Relaxed crystal structures

EuAlSiH (P3m1), relaxed in r2SCAN:
{"group": "P3m1", "cell": {"a": 4.191, "c": 4.621}, "sites": [["Eu", "1a", 0, 0, 0], ["Al", "1b", "1/3", "2/3", 0.4654], ["Si", "1c", "2/3", "1/3", 0.5477], ["H", "1b", "1/3", "2/3", 0.0842]]}

KPt2Si (P-3m1), relaxed in r2SCAN:
{"group": "P-3m1", "cell": {"a": 4.079, "c": 6.7}, "sites": [["Si", "1a", 0, 0, 0], ["K", "1b", 0, 0, 0.5], ["Pt", "2d", "1/3", "2/3", 0.0964]]}

LaYSiI (P3m1), relaxed in r2SCAN:
{"group": "P3m1", "cell": {"a": 4.253, "c": 8.026}, "sites": [["La", "1a", 0, 0, 0], ["Si", "1b", "1/3", "2/3", 0.2028], ["Y", "1c", "2/3", "1/3", 0.3839], ["I", "1b", "1/3", "2/3", 0.6792]]}

LaThSiI (P3m1), relaxed in r2SCAN:
{"group": "P3m1", "cell": {"a": 4.242, "c": 8.218}, "sites": [["La", "1a", 0, 0, 0], ["Si", "1b", "1/3", "2/3", 0.2018], ["Th", "1c", "2/3", "1/3", 0.3926], ["I", "1b", "1/3", "2/3", 0.6915]]}

LaYSiCl (P3m1), relaxed in PBE:
{"group": "P3m1", "cell": {"a": 4.124, "c": 7.477}, "sites": [["La", "1a", 0, 0, 0], ["Si", "1b", "1/3", "2/3", 0.2253], ["Y", "1c", "2/3", "1/3", 0.4274], ["Cl", "1b", "1/3", "2/3", 0.7033]]}

LaCeSiI (P3m1), relaxed in r2SCAN:
{"group": "P3m1", "cell": {"a": 4.326, "c": 8.174}, "sites": [["La", "1a", 0, 0, 0], ["Si", "1b", "1/3", "2/3", 0.2001], ["Ce", "1c", "2/3", "1/3", 0.3928], ["I", "1b", "1/3", "2/3", 0.6944]]}

NaSi2H (P3m1), relaxed in r2SCAN:
{"group": "P3m1", "cell": {"a": 3.828, "c": 5.475}, "sites": [["Na", "1a", 0, 0, 0], ["Si", "1b", "1/3", "2/3", 0.4461], ["Si", "1c", "2/3", "1/3", 0.5931], ["H", "1b", "1/3", "2/3", 0.1626]]}
